Relaxed structures: P63mc MoN(10-11) on P-6m2 WC(10-11)

1 cell of MoN(10-11) on 4 of WC(10-11), with [1-210] along [1-210]; the film is strained by +1.3% and +0.9% in the plane and −0.6% along its normal. The learned potential PET-MAD placed the film on the substrate, for up to three pairs of terminations. DFT then relaxed up to 6 Å on each side of the interface, with the rest of the substrate held and the rest of the film rigid, and the same atoms of each slab alone.

The interface (28 C, 32 Mo, 32 N and 28 W atoms), relaxed in r2SCAN+rVV10:
120
Lattice="5.8098 0 0 2.9049 7.5774 0 0 0 40.32" pbc="T T F"
C 2.902 2.945 6.837
C 5.807 2.945 6.837
C 4.355 6.734 6.837
C 7.26 6.734 6.837
W 1.454 1.397 7.123
W 4.359 1.397 7.123
W 2.907 5.185 7.123
W 5.812 5.185 7.123
C 2.904 0.858 8.679
C 5.809 0.858 8.679
C 4.357 4.646 8.679
C 7.262 4.646 8.679
W 2.904 3.023 8.972
W 5.809 3.023 8.972
W 4.357 6.812 8.972
W 7.261 6.812 8.972
C 1.451 2.512 10.575
C 4.356 2.512 10.575
C 2.904 6.301 10.575
C 5.808 6.301 10.575
W 2.905 0.901 10.879
W 5.81 0.901 10.879
W 4.357 4.69 10.879
W 7.262 4.69 10.879
C 1.453 0.393 12.458
C 4.357 0.393 12.458
C 2.905 4.182 12.458
C 5.81 4.182 12.458
W 1.453 2.566 12.771
W 4.357 2.566 12.771
W 2.905 6.355 12.771
W 5.81 6.355 12.771
C 2.906 2.065 14.342
C 5.811 2.065 14.341
C 4.356 5.847 14.345
C 7.263 5.847 14.344
W 1.454 0.445 14.645
W 4.359 0.445 14.645
W 2.907 4.238 14.653
W 5.812 4.238 14.653
C 1.455 3.733 16.238
C 4.359 3.733 16.237
C 2.906 7.517 16.203
C 5.811 7.515 16.206
W 2.907 2.112 16.522
W 5.811 2.112 16.528
W 4.358 5.904 16.538
W 7.266 5.904 16.539
C 1.452 1.592 18.072
C 4.362 1.597 18.064
C 2.907 5.407 18.137
C 5.813 5.403 18.142
W 2.911 0.007 18.397
W 5.81 0.002 18.397
W 4.368 3.784 18.417
W 7.257 3.785 18.414
N 2.906 3.288 19.902
N 5.818 3.239 19.952
Mo 4.235 1.6 20.247
Mo 1.579 1.602 20.254
Mo 2.914 5.421 20.32
Mo 5.805 5.421 20.296
N 5.817 0.065 20.498
N 5.815 7.514 20.604
N 4.361 4.876 21.798
N 7.275 4.905 21.787
Mo 2.86 3.188 22.067
Mo 4.237 7.045 22.098
Mo 7.398 7.052 22.101
Mo 5.863 3.322 22.184
N 4.371 1.673 22.414
N 1.455 1.627 22.463
N 5.821 6.63 23.56
N 2.916 6.458 23.731
Mo 5.761 1.071 23.892
Mo 2.971 1.232 24.049
Mo 4.515 4.928 23.961
Mo 7.119 4.931 23.956
N 2.923 3.411 24.203
N 5.827 3.229 24.353
N 4.382 0.601 25.514
N 1.47 0.658 25.462
Mo 5.783 6.503 25.71
Mo 1.621 2.808 25.81
Mo 4.232 2.791 25.816
Mo 2.973 6.701 25.902
N 4.37 4.954 26.143
N 7.291 5.012 26.091
N 5.827 2.381 27.254
N 2.921 2.192 27.438
Mo 2.876 4.369 27.545
Mo 1.323 0.664 27.651
Mo 4.529 0.655 27.669
Mo 5.881 4.546 27.751
N 5.836 6.73 27.881
N 2.93 6.529 28.052
N 4.393 3.952 29.139
N 1.485 3.864 29.2
Mo 5.769 2.215 29.401
Mo 4.536 6.105 29.446
Mo 7.166 6.061 29.437
Mo 3.059 2.318 29.518
N 1.495 0.711 29.831
N 4.393 0.63 29.875
N 2.942 5.711 30.973
N 5.84 5.6 31.076
Mo 4.301 4.047 31.338
Mo 1.563 4.064 31.368
Mo 2.911 0.265 31.515
Mo 5.869 0.292 31.543
N 5.841 2.429 31.618
N 2.944 2.38 31.676
Mo 2.936 5.483 33.032
N 4.396 7.252 32.979
N 7.296 7.269 32.959
Mo 1.471 1.841 33.058
Mo 4.422 1.834 33.061
Mo 5.867 5.48 33.058
N 4.413 4.08 33.453
N 7.297 4.06 33.478

The strained slab of P63mc MoN(10-11) alone (32 Mo and 32 N atoms), relaxed in r2SCAN+rVV10:
64
Lattice="5.8098 0 0 2.9049 7.5774 0 0 0 26.88" pbc="T T F"
N 2.929 3.149 6.671
N 5.835 3.073 6.698
Mo 1.508 1.712 7.127
Mo 4.346 1.706 7.126
Mo 2.934 5.383 7.129
Mo 5.824 5.437 7.124
N 2.923 7.542 7.211
N 5.845 7.501 7.21
N 4.386 4.774 8.537
N 7.287 4.795 8.52
Mo 2.882 3.087 8.742
Mo 4.337 6.924 8.669
Mo 7.362 6.938 8.705
Mo 5.886 3.145 8.793
N 4.39 1.58 9.144
N 1.458 1.528 9.205
N 5.83 6.594 10.275
N 2.926 6.479 10.367
Mo 5.738 1.12 10.693
Mo 7.111 4.931 10.698
Mo 4.501 4.953 10.719
Mo 2.988 1.201 10.783
N 2.933 3.384 10.926
N 5.832 3.24 11.039
N 4.39 0.543 12.231
N 1.478 0.601 12.178
Mo 5.791 6.446 12.426
Mo 4.24 2.733 12.532
Mo 1.629 2.75 12.527
Mo 2.98 6.643 12.618
N 7.299 4.954 12.808
N 4.378 4.896 12.86
N 5.834 2.323 13.97
N 2.929 2.135 14.154
Mo 2.883 4.311 14.262
Mo 1.331 0.607 14.367
Mo 4.536 0.598 14.386
Mo 5.889 4.489 14.468
N 5.844 6.673 14.598
N 2.938 6.472 14.768
N 1.492 3.807 15.916
N 4.4 3.895 15.855
Mo 5.777 2.158 16.117
Mo 3.067 2.261 16.235
Mo 4.544 6.048 16.163
Mo 7.174 6.003 16.153
N 1.503 0.654 16.547
N 4.4 0.572 16.591
N 2.95 5.654 17.689
N 5.848 5.542 17.793
Mo 1.57 4.007 18.084
Mo 4.309 3.99 18.054
Mo 2.919 0.208 18.232
Mo 5.877 0.235 18.26
N 5.849 2.372 18.335
N 2.952 2.323 18.393
Mo 2.944 5.425 19.748
N 4.404 7.195 19.695
N 7.304 7.212 19.675
Mo 1.479 1.784 19.775
Mo 4.429 1.777 19.778
Mo 5.875 5.423 19.774
N 4.42 4.023 20.169
N 7.305 4.003 20.195
